Relaxed structures: P63/mmc Ho(10-10) on F-43m CdS(110)

6 cells of Ho(10-10) on 5 of CdS(110), with [1-210] along [1-1-2]; the film is strained by +4.6% and −2.9% in the plane and −0.7% along its normal. The learned potential PET-MAD placed the film on the substrate, for up to three pairs of terminations. DFT then relaxed up to 6 Å on each side of the interface, with the rest of the substrate held and the rest of the film rigid, and the same atoms of each slab alone.

The interface (Cd55Ho48S55), relaxed in r2SCAN+rVV10:
158
Lattice="4.1451 5.862 0 -12.4352 11.7241 0 0 0 46.08" pbc="T T F"
S -6.21 7.452 6.518
S -2.065 7.452 6.518
S 2.08 7.452 6.518
S -10.355 13.314 6.518
S -6.21 13.314 6.518
Cd 0.007 0.443 7.167
Cd -4.138 6.305 7.167
Cd 0.007 6.305 7.167
Cd -8.283 12.167 7.167
Cd -4.138 12.167 7.167
Cd -2.068 2.965 8.616
Cd 2.078 2.965 8.616
Cd -6.213 8.827 8.616
Cd -2.068 8.827 8.616
Cd -6.213 14.689 8.616
S -4.14 4.418 8.784
S 0.005 4.418 8.784
S -8.285 10.28 8.784
S -4.14 10.28 8.784
S -8.285 16.142 8.784
S -6.214 7.373 10.756
S -2.069 7.373 10.756
S 2.076 7.373 10.756
S -10.359 13.235 10.756
S -6.214 13.235 10.756
Cd 0.003 0.048 10.85
Cd -4.142 5.91 10.85
Cd 0.003 5.91 10.85
Cd -8.287 11.772 10.85
Cd -4.142 11.772 10.85
Cd -2.072 2.931 12.86
Cd 2.072 2.931 12.86
S -4.145 4.396 12.86
S 0 4.396 12.86
Cd -6.218 8.793 12.86
Cd -2.073 8.793 12.86
S -8.29 10.258 12.86
S -4.145 10.258 12.86
Cd -6.218 14.655 12.86
S -8.29 16.121 12.86
Cd 0 0 14.933
Cd -4.145 5.862 14.933
Cd 0 5.862 14.933
S -6.218 7.327 14.933
S -2.073 7.327 14.933
S 2.072 7.327 14.933
Cd -8.29 11.724 14.933
Cd -4.145 11.724 14.933
S -10.363 13.19 14.933
S -6.218 13.19 14.933
Cd -2.072 2.931 17.005
Cd 2.072 2.931 17.005
S -4.145 4.396 17.005
S 0 4.396 17.005
Cd -6.218 8.793 17.005
Cd -2.073 8.793 17.005
S -8.29 10.258 17.005
S -4.145 10.258 17.005
Cd -6.218 14.655 17.005
S -8.29 16.121 17.005
Cd 0 0 19.078
Cd -4.145 5.862 19.078
Cd 0 5.862 19.078
S -6.218 7.327 19.078
S -2.073 7.327 19.078
S 2.072 7.327 19.078
Cd -8.29 11.724 19.078
Cd -4.145 11.724 19.078
S -10.363 13.19 19.078
S -6.218 13.19 19.078
Cd -2.072 2.931 21.151
Cd 2.072 2.931 21.151
S -4.145 4.396 21.151
S 0 4.396 21.151
Cd -6.218 8.793 21.151
Cd -2.073 8.793 21.151
S -8.29 10.258 21.151
S -4.145 10.258 21.151
Cd -6.218 14.655 21.151
S -8.29 16.121 21.151
S -10.376 13.128 23.138
Cd -0.009 5.832 23.223
Cd -4.164 5.9 23.185
S -2.053 7.298 23.155
S 2.063 7.277 23.196
Cd -8.285 11.716 23.213
S -6.233 13.17 23.233
Cd -8.297 17.549 23.235
S -6.197 7.395 23.262
Cd -4.106 11.713 23.366
Cd 2.058 2.961 25.072
Cd -2.207 2.915 25.221
S -0.087 4.304 25.23
Cd -6.093 9.071 25.186
S -8.379 10.16 25.162
S -4.265 4.443 25.277
Cd -6.283 14.557 25.333
Cd -1.94 8.424 25.42
S -8.293 16.175 25.402
S -4.473 10.925 25.822
Cd -3.748 6.784 26.83
Cd -0.446 0.951 26.853
S -9.589 13.357 27.118
S 0.608 7.478 27.185
S -6.22 7.602 27.296
Cd 0.964 4.765 27.545
Cd -8.401 11.068 27.529
Cd -3.114 9.479 27.724
S -6.27 14.017 27.946
Ho -4.061 4.036 28.052
Ho -4.201 12.318 28.318
Ho -8.552 15.594 28.261
Ho -1.496 6.755 28.816
Ho -6.171 9.547 29.112
S -1.651 4.098 29.179
Ho -10.934 12.719 29.25
Ho 2.118 7.272 29.554
Ho -4.946 6.74 29.83
Ho -9.483 9.578 30.081
Ho -7.536 12.6 30.083
Ho 0.761 4.224 30.472
Ho -2.639 9.667 30.526
Ho -2.513 4.839 31.782
Ho -8.132 16.624 31.811
Ho -7.237 7.828 32.001
Ho -0.299 7.692 32.092
Ho -5.276 10.952 32.111
Ho -9.944 13.694 32.282
Ho -1 2.003 33.047
Ho -3.827 7.856 33.113
Ho -8.575 10.85 33.09
Ho -6.522 13.856 33.181
Ho -1.676 10.827 33.302
Ho 1.031 4.915 33.457
Ho -3.454 3.471 35.192
Ho -1.381 6.402 35.192
Ho -6.217 9.333 35.192
Ho -11.053 12.264 35.192
Ho -4.145 12.264 35.192
Ho -8.981 15.195 35.192
Ho -0.001 3.47 36.285
Ho -4.837 6.402 36.285
Ho 2.071 6.401 36.285
Ho -9.673 9.332 36.285
Ho -2.765 9.332 36.285
Ho -7.601 12.264 36.285
Ho -2.42 4.932 38.252
Ho -7.256 7.863 38.252
Ho -0.347 7.863 38.252
Ho -5.183 10.794 38.252
Ho -10.019 13.725 38.252
Ho -7.947 16.656 38.252
Ho -1.038 2.004 39.363
Ho 1.034 4.935 39.363
Ho -3.802 7.866 39.363
Ho -8.638 10.797 39.363
Ho -1.729 10.797 39.363
Ho -6.565 13.728 39.363

The strained slab of P63/mmc Ho(10-10) alone (Ho48), relaxed in r2SCAN+rVV10:
48
Lattice="4.1451 5.862 0 -12.4352 11.7241 0 0 0 24" pbc="T T F"
Ho -3.436 3.574 6.943
Ho -1.363 6.505 6.943
Ho -6.199 9.436 6.943
Ho -11.035 12.367 6.943
Ho -4.127 12.367 6.943
Ho -8.962 15.298 6.943
Ho 0.018 3.573 8.024
Ho -4.818 6.504 8.024
Ho 2.091 6.504 8.024
Ho -9.654 9.435 8.024
Ho -2.745 9.435 8.024
Ho -7.581 12.366 8.024
Ho -2.399 5.039 9.912
Ho -7.235 7.97 9.912
Ho -0.327 7.97 9.912
Ho -5.163 10.901 9.912
Ho -9.999 13.832 9.912
Ho -7.926 16.763 9.912
Ho -1.018 2.108 10.996
Ho 1.054 5.039 10.996
Ho -3.782 7.97 10.996
Ho -8.617 10.901 10.996
Ho -1.709 10.901 10.996
Ho -6.545 13.832 10.996
Ho -3.436 3.573 13.071
Ho -1.364 6.504 13.071
Ho -6.199 9.435 13.071
Ho -11.035 12.366 13.071
Ho -4.127 12.366 13.071
Ho -8.963 15.297 13.071
Ho 0.016 3.572 14.164
Ho -4.819 6.503 14.164
Ho 2.089 6.503 14.164
Ho -9.655 9.434 14.164
Ho -2.747 9.434 14.164
Ho -7.583 12.365 14.164
Ho -2.402 5.034 16.131
Ho -7.238 7.965 16.131
Ho -0.33 7.965 16.131
Ho -5.166 10.896 16.131
Ho -10.001 13.827 16.131
Ho -7.929 16.758 16.131
Ho -1.021 2.106 17.242
Ho 1.052 5.037 17.242
Ho -3.784 7.968 17.242
Ho -8.62 10.899 17.242
Ho -1.712 10.899 17.242
Ho -6.548 13.83 17.242
